Relaxed point defects in ScAgMg6S8 (Fm-3m)

Each is one defect in a periodic cell, named by the atoms that it adds and removes. Nearby atoms may have rearranged, and its site needn't be the most stable one. Unless it was free, the lattice is the bulk crystal's, which may come from another functional.

S in place of one Ag atom (Ag3Mg24S33Sc4, charge +3), loosely relaxed in r2SCAN:
64
Lattice="0 10.5082 0 -10.5082 0 0 0 0 10.5082" pbc="T T T"
Ag -10.506 5.265 0.035
Ag -5.251 10.469 0.021
Sc -5.253 5.251 0.224
Mg -5.252 2.606 2.534
Mg -7.894 0.014 2.601
Mg -2.614 0.015 2.601
S 0.001 0.008 2.563
Mg -10.506 2.615 2.595
S -7.86 2.655 2.636
S -2.644 2.654 2.636
Mg -7.905 5.268 2.581
Mg -2.598 5.27 2.578
S -7.868 7.879 2.624
Mg -5.253 7.918 2.585
S -2.639 7.885 2.618
Mg 0 7.906 2.599
S -5.255 0.049 2.735
S -10.505 5.256 2.729
S -5.253 5.253 2.665
S -7.769 0.034 5.249
S -2.737 0.037 5.247
Mg -7.979 2.572 5.243
Mg -2.52 2.577 5.239
S -10.505 7.773 5.248
Mg -7.906 7.924 5.236
Mg -2.596 7.928 5.233
Ag -10.506 10.468 5.237
S -10.5 2.718 5.252
S -5.248 2.895 5.295
S -7.757 5.236 5.27
Sc -0.023 5.247 5.258
S -2.725 5.251 5.255
S -5.253 7.835 5.253
Sc -5.253 10.279 5.251
S -5.27 4.995 5.505
S -5.248 5.209 7.604
S -5.252 0.019 7.772
S -2.647 2.658 7.845
S -10.5 5.252 7.788
S -7.86 7.868 7.848
S -2.644 7.868 7.848
S -10.506 0.005 7.918
Mg -7.901 0.006 7.889
Mg -2.603 0.008 7.883
Mg -10.504 2.603 7.902
S -7.853 2.652 7.851
Mg -7.978 5.261 7.933
Mg -2.522 5.266 7.929
Mg -10.506 7.909 7.887
Mg -5.252 7.97 7.9
Mg -5.252 2.51 7.996
Sc -10.506 0.007 10.498
S -7.929 0.007 10.497
S -2.575 0.009 10.494
S -10.507 2.585 10.5
Mg -7.902 2.614 10.497
Mg -2.603 2.619 10.496
S -5.252 2.728 10.488
S -7.771 5.254 10.472
S -2.735 5.255 10.47
S -5.255 7.766 10.459
Mg -7.894 7.903 10.489
Mg -2.613 7.903 10.488
S 0 7.942 10.496

S in place of one Ag atom (Ag3Mg24S33Sc4, charge +1), loosely relaxed in r2SCAN:
64
Lattice="0 10.5082 0 -10.5082 0 0 0 0 10.5082" pbc="T T T"
S -7.932 0.009 0.013
S -2.54 -0.001 0.017
S -10.484 2.572 0.013
Mg -7.863 2.607 0.001
Mg -2.617 2.611 0.011
S -5.253 2.735 0.03
S -5.253 7.766 0.031
S -10.492 7.934 0.016
Mg -7.868 7.911 0.002
Mg -2.619 7.893 0.015
Sc -10.495 10.507 0.005
Ag -5.228 10.5 0.014
S -2.745 5.249 0.051
Mg -8.02 5.257 2.478
Mg -7.876 0.001 2.627
Mg -10.5 2.6 2.637
S -2.618 2.635 2.63
Mg -2.578 5.25 2.634
Mg -10.501 7.904 2.639
S -7.859 7.86 2.636
S -2.631 7.862 2.635
S -10.493 10.505 2.569
Mg -2.607 10.504 2.644
Mg -5.235 2.54 2.665
S -7.865 2.654 2.651
S -0.006 5.255 2.693
Mg -5.24 7.958 2.667
S -5.244 10.505 2.684
S -5.356 5.227 2.762
S -5.715 5.237 4.806
Sc -0.202 5.248 5.232
S -7.759 5.307 5.164
S -2.658 5.252 5.239
S -7.812 0.001 5.259
S -5.181 2.429 5.293
Mg -7.83 2.548 5.261
Mg -2.633 2.58 5.268
S -10.472 2.73 5.254
S -10.477 7.774 5.253
Mg -2.641 7.915 5.273
Mg -7.842 7.974 5.266
S -5.206 8.063 5.303
Ag -10.48 10.506 5.269
Sc -5.221 10.503 5.277
S -2.628 10.5 5.268
S -10.453 5.256 7.762
Mg -7.86 0.003 7.898
S -5.236 0 7.869
Mg -10.486 2.614 7.887
S -7.863 2.645 7.865
Mg -5.225 2.586 7.858
S -2.593 2.649 7.903
Mg -7.875 5.26 7.925
S -5.266 5.252 7.858
Mg -2.629 5.253 7.87
Mg -10.488 7.896 7.887
S -7.866 7.875 7.885
Mg -5.231 7.923 7.861
S -2.599 7.856 7.908
Mg -2.608 10.507 7.896
S -10.488 0.001 7.955
Sc -5.27 5.253 10.301
S -7.806 5.253 10.492
Ag -0.06 5.253 10.453

S in place of one Ag atom (Ag3Mg24S33Sc4, charge +2, atomic moments summing to 0.7 μB), relaxed in r2SCAN:
64
Lattice="0 10.5082 0 -10.5082 0 0 0 0 10.5082" pbc="T T T"
Sc -10.498 -0.001 0.004
S -7.926 0.001 0.006
S -2.552 -0.001 0.013
S -10.493 2.575 0.011
Mg -7.876 2.605 0.004
Mg -2.612 2.61 0.012
S -5.251 2.741 0.04
S -7.791 5.254 0.001
S -2.739 5.253 0.05
S -5.249 7.77 0.038
S -10.492 7.932 0.01
Mg -7.876 7.905 0.003
Mg -2.607 7.897 0.012
Mg -8.013 5.253 2.488
Mg -7.887 -0.001 2.615
Mg -5.243 2.514 2.62
Mg -10.5 2.602 2.626
S -2.632 2.642 2.643
S -7.86 2.65 2.647
Mg -2.548 5.252 2.617
Mg -10.498 7.901 2.626
S -7.857 7.856 2.643
S -2.632 7.861 2.641
Mg -5.241 7.996 2.618
S -10.497 10.505 2.578
Mg -2.602 10.506 2.63
S -5.246 0.002 2.688
S -10.499 5.251 2.713
S -5.327 5.24 2.843
S -5.602 5.253 4.899
Sc -0.228 5.248 5.242
S -7.661 5.267 5.177
S -2.669 5.253 5.243
Mg -7.884 2.511 5.262
S -5.239 2.53 5.269
Mg -2.62 2.586 5.268
S -10.466 2.735 5.254
S -10.463 7.764 5.252
Mg -2.614 7.918 5.266
Mg -7.882 7.991 5.261
S -5.233 7.976 5.262
S -7.813 10.505 5.256
Sc -5.243 10.507 5.26
S -2.674 10.506 5.265
Ag -0.004 10.502 5.269
S -5.237 0.001 7.829
S -10.449 5.254 7.765
S -5.257 5.255 7.838
S -10.49 -0.001 7.948
Mg -7.872 0.001 7.901
Mg -2.6 -0.001 7.903
Mg -10.491 2.611 7.896
S -7.862 2.645 7.871
Mg -5.237 2.589 7.889
S -2.612 2.647 7.89
Mg -2.61 5.253 7.892
Mg -10.49 7.896 7.891
S -7.859 7.866 7.872
Mg -5.235 7.92 7.882
S -2.613 7.86 7.891
Mg -7.882 5.255 7.952
Sc -5.261 5.258 10.276
Ag -5.232 -0.001 10.495
Ag -0.049 5.254 10.46

S in place of one Mg atom (Ag4Mg23S33Sc4, charge +2), loosely relaxed in r2SCAN:
64
Lattice="0 10.5082 0 -10.5082 0 0 0 0 10.5082" pbc="T T T"
S -7.961 0.009 0.02
S -2.559 0.014 0.019
Mg -7.902 2.629 0.026
S -0.015 2.566 0.021
S -5.204 2.665 0.042
Ag -10.48 5.239 0.025
S -7.811 5.245 0.005
Sc -5.234 5.241 0.009
S -2.659 5.242 0.009
S -5.251 7.811 0.025
Mg -7.875 7.88 0.007
S -0.002 7.994 0.075
Mg -7.794 0.018 2.617
S -0.063 0.288 2.635
S -7.914 2.605 2.645
Mg -5.481 2.63 2.621
Mg -7.901 5.222 2.621
S -5.204 5.21 2.586
Mg -2.603 5.329 2.621
Mg -10.502 7.657 2.629
S -7.914 7.916 2.639
Mg -5.268 7.863 2.632
S -2.599 7.895 2.644
Mg -2.735 10.403 2.619
S -5.233 0.034 2.686
S -2.37 2.574 2.675
S -0.018 5.227 2.69
S -0.243 2.397 2.85
S -0.063 2.616 4.965
S -7.827 0.017 5.232
S -2.67 0.011 5.239
Mg -7.792 2.63 5.232
S -5.231 2.561 5.217
S -7.962 5.23 5.241
S -2.561 5.233 5.237
Sc -0.005 5.33 5.212
S -0.008 7.83 5.239
S -5.253 7.936 5.243
Ag -5.273 5.275 5.285
Mg -7.865 7.877 5.261
Mg -2.649 7.873 5.275
Sc -5.247 10.49 5.264
Mg -2.733 2.63 5.355
Ag -10.493 10.399 5.353
S -5.252 0.007 7.821
S -7.912 2.61 7.841
S -0.002 5.174 7.77
S -0.008 0.013 7.924
Mg -5.268 2.618 7.897
S -2.601 2.605 7.862
Mg -7.874 5.243 7.879
S -5.25 5.225 7.946
Mg -2.632 5.255 7.879
S -7.901 7.871 7.887
Mg -5.259 7.864 7.894
S -2.61 7.873 7.885
Mg 0.001 7.861 7.898
Mg -7.864 10.498 7.88
Mg -2.648 10.483 7.884
Mg -10.502 2.62 8.097
Sc -0.003 0.046 10.426
Mg -2.602 2.629 10.428
Mg -2.632 7.88 10.503
Ag -5.27 10.477 10.482

S in place of one Mg atom (Ag4Mg23S33Sc4, charge -2), loosely relaxed in r2SCAN:
64
Lattice="0 10.5082 0 -10.5082 0 0 0 0 10.5082" pbc="T T T"
Ag -5.259 0.073 0.005
Mg -7.951 2.677 0.004
Mg -2.572 2.675 0.022
Mg -7.915 7.924 0.011
Ag -0.007 5.232 0.081
Sc -0.018 0.128 0.231
S -0.656 1.061 2.549
Mg -2.799 0.025 2.608
Mg -7.626 0.151 2.581
S -7.765 2.653 2.616
Mg -5.308 2.732 2.617
S -2.881 2.773 2.595
Mg -7.929 5.213 2.619
Mg -2.61 5.249 2.618
S -5.265 5.334 2.551
Mg -0.042 7.636 2.607
S -7.815 7.792 2.624
Mg -5.26 7.863 2.634
S -2.615 7.926 2.631
S -0.019 5.244 2.727
S -9.888 9.962 2.661
S -5.23 10.468 2.723
Mg -7.94 2.636 5.21
Mg -2.577 2.652 5.177
Ag -5.265 5.245 5.232
Mg -7.902 7.907 5.239
S -7.777 0.013 5.308
Sc -5.24 0.022 5.317
S -2.688 0.016 5.28
S -5.256 2.567 5.274
Sc -0.007 5.213 5.26
S -7.95 5.275 5.264
S -2.574 5.291 5.263
S -0.004 7.803 5.309
Mg -2.604 7.906 5.266
S -5.246 7.961 5.267
Ag -10.489 0.019 5.407
S -0.003 2.698 5.42
S -5.242 0.011 7.837
S -0.007 5.328 7.835
Mg -7.905 0.039 7.905
Mg -2.594 0.037 7.901
Mg -0.004 2.636 7.86
S -7.835 2.657 7.858
Mg -5.257 2.665 7.872
S -2.679 2.66 7.868
Mg -7.907 5.268 7.877
S -5.261 5.306 7.937
Mg -2.615 5.268 7.877
S -7.862 7.903 7.883
Mg -5.258 7.906 7.886
S -2.649 7.898 7.872
Mg -0.001 7.904 7.915
S -0.005 10.477 8.045
S -10.504 2.633 10.271
S -7.921 0.047 10.478
S -2.599 0.01 10.476
S -5.272 2.747 10.462
S -7.817 5.296 10.484
Sc -5.263 5.29 10.499
S -2.71 5.32 10.485
S -5.255 7.857 10.503
Mg -2.613 7.922 10.482
S -0.017 7.965 10.5

S in place of one Mg atom (Ag4Mg23S33Sc4, charge -4), relaxed in r2SCAN:
64
Lattice="0 10.5082 0 -10.5082 0 0 0 0 10.5082" pbc="T T T"
S -7.936 0.017 0.012
S -2.562 0.06 0.04
Sc -5.258 5.248 0.005
S -2.692 5.24 0.009
Mg -7.92 7.92 0.02
Mg -2.577 7.958 0.043
Ag -5.21 0.072 0.065
Ag -10.494 5.194 0.082
Sc -10.506 0.305 0.298
Mg -2.109 2.734 0.425
S -0.448 2.007 2.012
S -5.326 5.333 2.542
Mg -0.017 7.57 2.537
S -7.835 2.64 2.637
Mg -5.46 2.598 2.59
Mg -7.932 5.195 2.622
S -7.781 7.774 2.625
S -2.681 7.813 2.637
Mg -5.244 7.889 2.619
Mg -2.117 0.417 2.723
S -0.026 5.221 2.721
Mg -2.673 5.257 2.68
S -10.317 9.847 2.703
Mg -7.92 10.503 2.658
S -5.359 10.452 2.719
S -3.148 2.806 2.794
Sc -5.253 0.01 5.243
S -2.686 0.014 5.235
Ag -10.495 0.085 5.186
Mg -7.93 2.623 5.19
Mg -2.67 2.689 5.243
S -0.016 2.725 5.211
Ag -5.254 5.207 5.209
Sc -0.007 5.253 5.25
Mg -7.91 7.887 5.23
Mg -2.591 7.92 5.235
S -5.329 2.543 5.324
S -7.941 5.275 5.271
S -2.582 5.32 5.311
S -10.504 7.796 5.339
S -5.246 7.943 5.29
S -7.807 10.478 5.31
Mg -0.021 2.539 7.56
S -7.778 2.631 7.772
S -2.682 2.645 7.793
S -10.507 5.346 7.792
S -5.229 10.488 7.834
Mg -7.919 0.025 7.914
Mg -2.576 0.054 7.947
Mg -5.242 2.624 7.883
Mg -7.911 5.235 7.881
Mg -2.592 5.24 7.916
S -5.247 5.298 7.938
S -7.846 7.89 7.887
Mg -5.242 7.9 7.894
S -2.647 7.905 7.897
Mg -0.001 7.903 7.897
S -0.002 10.458 7.947
S -10.33 2.71 9.839
S -5.356 2.725 10.447
Mg -7.925 2.662 10.496
S -7.81 5.315 10.473
S -5.228 7.84 10.485
S -0.004 7.957 10.453

S in place of one Mg atom (Ag4Mg23S33Sc4, charge +1, atomic moments summing to 0.7 μB), loosely relaxed in r2SCAN:
64
Lattice="0 10.5082 0 -10.5082 0 0 0 0 10.5082" pbc="T T T"
S -7.964 0.009 0.017
Ag -5.264 0.023 0.013
S -2.558 0.005 0.02
Mg -7.885 2.639 0.021
Mg -2.635 2.637 0.022
S -0.009 2.551 0.034
Ag -0.008 5.227 0.032
Mg -7.881 7.887 0.003
Mg -2.638 7.889 0.003
S -0.004 7.981 0.07
S -5.259 5.294 2.55
Mg -7.784 0.011 2.623
Mg -2.727 0.013 2.623
S -7.721 2.624 2.626
Mg -5.257 2.636 2.614
S -2.797 2.625 2.626
Mg -7.884 5.228 2.612
Mg -2.636 5.228 2.614
Mg -0.007 7.648 2.624
S -7.944 7.907 2.634
Mg -5.261 7.868 2.626
S -2.578 7.912 2.634
S -10.502 0.265 2.652
S -0.01 5.214 2.7
S -5.256 10.459 2.702
S -0.001 2.35 2.901
S -10.502 2.597 4.988
S -7.824 0.001 5.248
S -2.689 0.003 5.246
Mg -7.784 2.625 5.24
Mg -2.727 2.625 5.238
S -7.963 5.232 5.242
Ag -5.263 5.235 5.228
S -2.558 5.229 5.246
Sc -0.006 5.28 5.216
S -0.003 7.794 5.236
S -5.256 2.546 5.298
Mg -7.865 7.871 5.253
S -5.255 7.934 5.264
Mg -2.646 7.868 5.253
Sc -5.257 10.489 5.269
Ag -10.505 10.366 5.383
S -2.58 2.617 7.847
S -0.004 5.179 7.78
S -5.256 10.493 7.825
S -7.942 2.617 7.851
Mg -5.261 2.624 7.89
Mg -7.881 5.248 7.872
Mg -2.637 5.248 7.87
S -5.259 5.253 7.93
Mg -0.004 7.849 7.909
S -7.913 7.88 7.879
Mg -5.259 7.868 7.891
S -2.605 7.881 7.878
Mg -7.866 10.506 7.886
Mg -2.646 10.507 7.889
S -0.003 0.018 7.96
Mg -0.007 2.626 8.108
Sc -0.007 0.036 10.475
S -5.259 2.702 10.465
S -7.831 5.262 10.497
Sc -5.26 5.264 10.495
S -2.693 5.265 10.494
S -5.259 7.828 10.506

S in place of one Mg atom (Ag4Mg23S33Sc4, charge -1, atomic moments summing to 0.7 μB), loosely relaxed in r2SCAN:
64
Lattice="0 10.5082 0 -10.5082 0 0 0 0 10.5082" pbc="T T T"
S -7.977 0.038 0.027
Mg -7.946 2.679 0.038
Mg -2.638 2.694 0.002
Ag -0.016 5.229 0.046
Mg -7.902 7.913 0.03
S -5.266 7.861 0.007
S -0.022 7.986 0.017
Sc -0.059 0.087 0.053
S -0.601 1.154 2.428
Mg -7.624 0.131 2.629
Mg -2.79 0.056 2.579
S -7.763 2.645 2.631
Mg -5.313 2.733 2.63
S -2.878 2.772 2.593
Mg -7.923 5.215 2.639
S -5.267 5.344 2.553
Mg -2.606 5.264 2.618
Mg -0.028 7.652 2.611
S -7.838 7.826 2.65
Mg -5.257 7.875 2.648
S -2.602 7.945 2.627
S -0.012 5.254 2.714
S -5.223 10.476 2.715
S -9.95 10.057 2.791
S -2.655 0.027 5.239
Mg -7.919 2.629 5.225
Mg -2.593 2.661 5.189
Sc -10.507 5.165 5.236
Ag -5.253 5.241 5.234
S -7.746 0.01 5.323
Sc -5.213 0.02 5.306
S -5.247 2.563 5.287
S -7.95 5.26 5.282
S -2.557 5.283 5.26
S -10.495 7.794 5.31
Mg -7.863 7.885 5.262
Mg -2.604 7.896 5.261
S -5.226 7.961 5.279
Ag -10.431 10.43 5.346
S 0 2.656 5.403
S -5.227 0.011 7.837
S -0.003 5.308 7.83
Mg -7.865 0.036 7.915
Mg -2.614 0.039 7.872
S -7.857 2.64 7.889
Mg -0.011 2.635 7.853
Mg -5.263 2.671 7.879
S -2.672 2.66 7.868
Mg -7.896 5.263 7.895
S -5.264 5.306 7.943
Mg -2.625 5.274 7.871
S -7.873 7.912 7.899
Mg -5.256 7.902 7.896
S -2.638 7.905 7.872
Mg -0.001 7.881 7.911
S 0.001 10.479 7.978
S -0.031 2.618 10.313
S -2.61 0.014 10.456
Ag -5.302 0.07 10.503
S -5.283 2.744 10.471
S -7.829 5.299 10.506
Sc -5.274 5.294 10.505
S -2.717 5.326 10.487
Mg -2.642 7.917 10.489

S in place of one Mg atom (Ag4Mg23S33Sc4, charge -3, atomic moments summing to 0.6 μB), loosely relaxed in r2SCAN:
64
Lattice="0 10.5082 0 -10.5082 0 0 0 0 10.5082" pbc="T T T"
S -7.929 0.036 0.024
S -2.569 0.039 0.028
Ag -5.239 0.067 0.042
Mg -7.951 2.667 0.015
Mg -7.908 7.918 0.023
Mg -2.594 7.929 0.018
Ag -0.003 5.253 0.066
Sc -10.501 0.207 0.241
Mg -2.421 2.659 0.174
S -0.321 1.755 2.08
S -5.298 5.34 2.539
Mg -2.35 0.249 2.646
S -7.749 2.639 2.628
Mg -5.369 2.656 2.616
Mg -7.922 5.199 2.624
Mg -2.647 5.253 2.646
Mg -0.019 7.606 2.564
S -7.803 7.796 2.629
Mg -5.247 7.897 2.621
S -2.661 7.859 2.632
Mg -7.871 0.014 2.653
S -3.025 2.777 2.684
S -0.023 5.232 2.714
S -10.31 9.923 2.743
S -5.267 10.472 2.715
S -2.677 0.026 5.239
Mg -7.927 2.628 5.194
Mg -2.627 2.675 5.203
Ag -5.259 5.229 5.209
Sc -0.01 5.241 5.244
Mg -7.9 7.894 5.236
Mg -2.591 7.913 5.242
Sc -5.241 0.017 5.252
Ag -10.485 0.066 5.287
S -5.285 2.557 5.309
S -0.014 2.721 5.301
S -7.948 5.273 5.27
S -2.578 5.3 5.287
S -10.5 7.789 5.316
S -5.237 7.956 5.28
S -7.787 10.496 5.296
Mg -0.017 2.606 7.681
S -7.826 2.64 7.816
S -2.687 2.651 7.83
S -10.506 5.333 7.797
S -5.228 10.504 7.83
Mg -7.904 0.032 7.911
Mg -2.58 0.047 7.914
Mg -5.258 2.642 7.878
Mg -7.903 5.253 7.884
S -5.249 5.304 7.935
Mg -2.603 5.259 7.896
S -7.862 7.904 7.889
Mg -5.251 7.908 7.886
S -2.646 7.913 7.887
Mg -0.004 7.905 7.896
S -10.503 10.475 7.979
S -10.456 2.707 10.012
S -5.294 2.733 10.45
S -7.813 5.297 10.482
Sc -5.262 5.268 10.506
S -2.707 5.292 10.499
S -5.242 7.849 10.483
S 0 7.973 10.474

S in place of one Sc atom (Ag4Mg24S33Sc3, charge -1), loosely relaxed in r2SCAN:
64
Lattice="0 10.5082 0 -10.5082 0 0 0 0 10.5082" pbc="T T T"
S -7.62 0.001 0
Mg -7.87 2.542 0.001
Mg -2.643 2.541 -0.001
S -5.256 2.758 0
Ag -5.253 10.506 0.011
S -2.887 10.505 0.006
S -10.495 0.002 2.461
Mg -7.877 0.001 2.543
Mg -2.618 0 2.544
Mg -10.506 2.582 2.593
S -7.882 2.64 2.635
Mg -5.252 2.607 2.61
S -2.622 2.634 2.639
Mg -7.868 5.254 2.61
S -5.248 5.254 2.57
Mg -2.628 5.252 2.613
Mg -10.5 7.926 2.594
S -7.878 7.868 2.638
Mg -5.247 7.902 2.606
S -2.615 7.871 2.631
S -10.503 5.252 2.676
S -5.246 -0.001 2.762
Sc -10.506 5.251 5.247
Ag -5.249 5.251 5.25
Ag -0.001 10.505 5.187
S -7.853 -0.001 5.262
Mg -7.873 2.613 5.254
S -5.254 2.568 5.255
Mg -2.635 2.612 5.253
S -10.506 2.684 5.262
S -7.956 5.253 5.252
S -2.546 5.253 5.253
S -10.504 7.819 5.262
Mg -7.867 7.893 5.253
S -5.249 7.936 5.251
Mg -2.631 7.893 5.253
Sc -5.254 10.506 5.254
S -2.652 10.506 5.274
S -10.506 5.254 7.822
S -5.253 10.505 7.753
S -7.885 2.632 7.874
Mg -5.256 2.609 7.899
S -2.629 2.638 7.868
Mg -0.004 2.62 7.899
Mg -7.87 5.253 7.891
S -5.255 5.252 7.935
Mg -2.637 5.251 7.893
Mg -10.506 7.882 7.892
S -7.879 7.871 7.866
Mg -5.252 7.892 7.893
S -2.625 7.864 7.872
Mg -7.851 10.505 7.963
Mg -2.659 10.505 7.964
S -0.011 10.5 8.08
S -10.507 10.493 10.388
S -0.011 2.432 10.488
Ag -10.504 5.243 10.506
S -2.648 5.249 10.507
S -7.854 5.259 10.504
Sc -5.251 5.252 10.507
S -5.249 7.747 10.504
Mg -7.858 7.964 10.506
Mg -2.637 7.964 10.505
S -10.492 8.073 10.476

S in place of one Sc atom (Ag4Mg24S33Sc3, charge -3), loosely relaxed in r2SCAN:
64
Lattice="0 10.5082 0 -10.5082 0 0 0 0 10.5082" pbc="T T T"
Mg -7.95 2.555 0.01
S -5.368 2.78 0.038
Mg -2.486 2.782 0.03
S -2.711 5.242 0.003
S -7.761 5.283 0.002
Sc -5.263 5.272 0.007
S -3.219 0.539 0.484
Mg -10.475 7.951 2.475
Mg -7.953 0.01 2.553
S -0.003 0 2.57
Mg -10.503 2.569 2.569
Mg -5.243 2.629 2.634
Mg -7.885 5.263 2.606
S -5.242 5.293 2.577
S -7.848 7.882 2.626
Mg -5.232 7.944 2.596
S -2.609 7.899 2.607
S -7.872 2.647 2.651
S -10.485 5.252 2.702
Mg -2.591 5.287 2.662
S -5.359 0.026 2.782
Mg -2.517 0.05 2.757
S -2.624 2.756 2.759
Ag -10.445 10.484 5.08
S -10.478 2.716 5.245
Sc -10.465 5.24 5.231
S -7.9 5.245 5.246
S -10.459 7.759 5.214
Mg -7.862 7.895 5.239
S -5.218 7.94 5.23
Mg -2.563 7.852 5.214
S -2.706 10.505 5.242
Sc -5.259 0.005 5.27
Mg -7.878 2.6 5.265
S -5.235 2.573 5.295
Mg -2.583 2.648 5.289
S -2.533 5.249 5.254
Ag -5.215 5.257 5.264
S -7.747 10.503 5.297
S -10.393 10.459 7.625
S -10.458 5.21 7.751
Mg -2.56 5.213 7.846
S -2.598 7.748 7.751
S -7.788 7.848 7.843
Mg -2.444 10.426 7.769
S -5.129 10.484 7.807
Mg -10.464 2.481 7.942
S -7.835 2.622 7.878
S -2.596 2.609 7.897
Mg -7.861 5.239 7.899
S -5.216 5.229 7.943
Mg -10.449 7.909 7.9
Mg -5.184 7.864 7.861
Mg -7.921 10.482 7.934
Mg -5.219 2.587 7.951
S -1.752 10.008 10.07
S -10.378 7.647 10.447
Mg -2.467 7.74 10.447
Ag -5.582 10.428 10.411
S -10.504 2.57 10.505
Ag -10.451 5.099 10.471
S -5.153 7.809 10.489
Mg -7.908 7.931 10.482
S -8.049 10.485 10.485

S in place of one Sc atom (Ag4Mg24S33Sc3, charge -5), loosely relaxed in r2SCAN:
64
Lattice="0 10.5082 0 -10.5082 0 0 0 0 10.5082" pbc="T T T"
S -2.464 0.02 0.018
Mg -2.549 7.957 0.006
S -10.45 8.138 0.043
S -9.876 0.803 0.514
Mg -8.369 10.466 2.09
Mg -0.026 2.342 2.189
Mg -5.294 2.518 2.568
S -2.629 2.621 2.625
Mg -7.947 5.191 2.578
S -5.299 5.197 2.555
Mg -2.622 5.213 2.569
S -2.678 7.805 2.63
S -7.874 7.863 2.627
Mg -5.281 7.886 2.572
Mg -0.032 7.901 2.617
Mg -2.564 10.47 2.6
S -7.857 2.61 2.666
S -0.021 5.267 2.698
S -5.16 10.463 2.727
S -0.154 10.322 3.177
Mg -7.954 2.52 5.222
S -5.27 2.532 5.232
Mg -2.601 2.56 5.231
S -7.952 5.212 5.218
Ag -5.277 5.205 5.232
S -2.597 5.227 5.235
Sc -0.016 5.193 5.204
Mg -7.929 7.889 5.225
S -5.261 7.893 5.246
Mg -2.599 7.891 5.246
Sc -5.281 10.47 5.226
S -0.024 2.694 5.327
S -0.015 7.703 5.279
S -2.772 10.476 5.306
S -7.777 10.459 5.369
Ag -0.004 10.455 5.592
S -0.012 5.318 7.695
S -5.178 10.473 7.731
S -2.679 2.634 7.823
S -7.867 7.8 7.827
S -7.876 2.62 7.881
Mg -5.268 2.553 7.892
Mg -7.938 5.216 7.872
S -5.28 5.216 7.912
Mg -2.602 5.236 7.911
Mg -5.257 7.883 7.906
S -2.628 7.854 7.879
Mg -10.495 7.956 7.947
Mg -2.551 10.505 7.948
S -10.497 0.007 7.982
Mg -0.03 2.598 7.972
Mg -7.915 10.469 7.965
S -0.233 3.406 10.313
S -7.255 10.286 10.342
Ag -0.116 5.799 10.42
Mg -8.23 2.402 10.476
Mg -2.577 2.613 10.472
S -5.22 2.682 10.485
S -7.816 5.237 10.486
Sc -5.312 5.179 10.494
S -2.825 5.313 10.497
S -5.223 7.681 10.489
Mg -7.877 7.889 10.467
Ag -4.842 10.408 10.491

S in place of one Sc atom (Ag4Mg24S33Sc3, charge -2, atomic moments summing to 0.8 μB), loosely relaxed in r2SCAN:
64
Lattice="0 10.5082 0 -10.5082 0 0 0 0 10.5082" pbc="T T T"
Mg -7.937 2.555 0.008
S -5.351 2.768 0.035
Mg -2.516 2.788 0.032
Sc -5.255 5.261 0.003
S -3.188 0.507 0.453
Mg -10.472 7.939 2.492
Mg -7.937 0.005 2.55
Mg -10.503 2.572 2.566
S -7.879 2.643 2.648
Mg -5.241 2.638 2.634
Mg -7.87 5.261 2.609
S -5.242 5.293 2.568
S -7.846 7.878 2.621
Mg -5.227 7.938 2.596
S -2.6 7.902 2.598
S -0.003 10.499 2.627
S -10.485 5.262 2.695
Mg -2.603 5.287 2.659
S -5.339 0.03 2.773
Mg -2.541 0.049 2.757
S -2.614 2.749 2.75
Ag -10.435 10.496 5.133
S -2.684 -0.001 5.246
Sc -10.464 5.234 5.229
S -7.908 5.243 5.244
S -10.467 7.781 5.214
Mg -2.583 7.85 5.211
Mg -7.853 7.88 5.234
S -5.225 7.943 5.231
Sc -5.251 0.002 5.267
Mg -7.863 2.613 5.262
S -5.238 2.565 5.292
S -10.483 2.69 5.259
Mg -2.602 2.656 5.287
Ag -5.213 5.255 5.257
S -2.521 5.253 5.254
S -7.773 10.503 5.287
S -10.412 10.451 7.627
S -10.468 5.212 7.766
Mg -2.583 5.214 7.846
S -2.59 7.759 7.756
S -7.794 7.852 7.844
Mg -2.493 10.425 7.777
S -5.153 10.485 7.802
Mg -10.467 2.513 7.936
S -7.84 2.614 7.877
Mg -5.22 2.593 7.944
S -2.593 2.601 7.898
Mg -7.856 5.235 7.887
S -5.226 5.229 7.941
Mg -10.447 7.869 7.878
Mg -5.184 7.858 7.858
Mg -7.899 10.483 7.943
S -1.663 10.034 10.069
S -10.403 7.628 10.441
Mg -2.49 7.758 10.435
Ag -5.588 10.422 10.434
S -10.504 2.604 10.496
Ag -10.434 5.114 10.492
S -7.764 5.288 10.505
S -2.69 5.253 10.506
S -5.16 7.798 10.485
Mg -7.903 7.937 10.483
S -8.071 10.488 10.491

S in place of one Sc atom (Ag4Mg24S33Sc3, charge -4, atomic moments summing to 0.7 μB), loosely relaxed in r2SCAN:
64
Lattice="0 10.5082 0 -10.5082 0 0 0 0 10.5082" pbc="T T T"
S -2.432 0.031 0.02
Mg -2.55 7.956 0
S -10.461 8.091 0.026
Ag -4.851 10.393 0.001
S -9.567 1.048 0.255
Mg -8.225 0.032 2.17
Mg -10.495 2.359 2.212
Mg -5.283 2.548 2.646
S -2.668 2.611 2.642
Mg -7.95 5.213 2.631
S -5.299 5.207 2.562
Mg -2.624 5.21 2.592
S -7.893 7.841 2.635
S -2.677 7.822 2.624
Mg -5.294 7.883 2.596
Mg -0.027 7.904 2.599
Mg -2.6 10.473 2.598
S -7.858 2.625 2.707
S -0.025 5.24 2.72
S -5.234 10.473 2.722
S -0.112 10.398 2.952
Mg -7.955 2.538 5.249
S -5.273 2.532 5.25
Mg -2.606 2.563 5.239
S -7.963 5.225 5.244
Ag -5.286 5.208 5.246
S -2.603 5.234 5.249
Sc -0.028 5.204 5.241
Mg -7.933 7.888 5.235
S -5.265 7.892 5.25
Mg -2.614 7.882 5.246
Sc -5.287 10.466 5.24
S -0.032 2.703 5.344
S -0.028 7.728 5.257
S -2.762 10.467 5.267
Ag -10.505 10.483 5.419
S -7.788 10.462 5.352
Mg -5.273 2.563 7.849
S -2.71 2.622 7.822
S -0.024 5.31 7.76
S -7.878 7.791 7.83
S -5.193 10.474 7.762
S -7.878 2.621 7.862
Mg -7.939 5.221 7.855
S -5.29 5.214 7.929
Mg -2.622 5.227 7.907
S -2.648 7.849 7.878
Mg -5.27 7.877 7.901
Mg -0.002 7.94 7.938
Mg -2.562 10.495 7.934
S -0.019 10.478 7.87
Mg -0.03 2.531 8.007
Mg -7.96 10.466 7.98
S -0.405 3.228 10.375
S -7.31 10.173 10.38
Mg -7.825 2.597 10.468
Mg -2.713 2.563 10.484
S -5.273 2.674 10.503
S -7.834 5.198 10.503
Sc -5.294 5.218 10.504
S -2.819 5.317 10.505
Ag -0.105 5.675 10.501
S -5.224 7.695 10.502
Mg -7.921 7.818 10.483
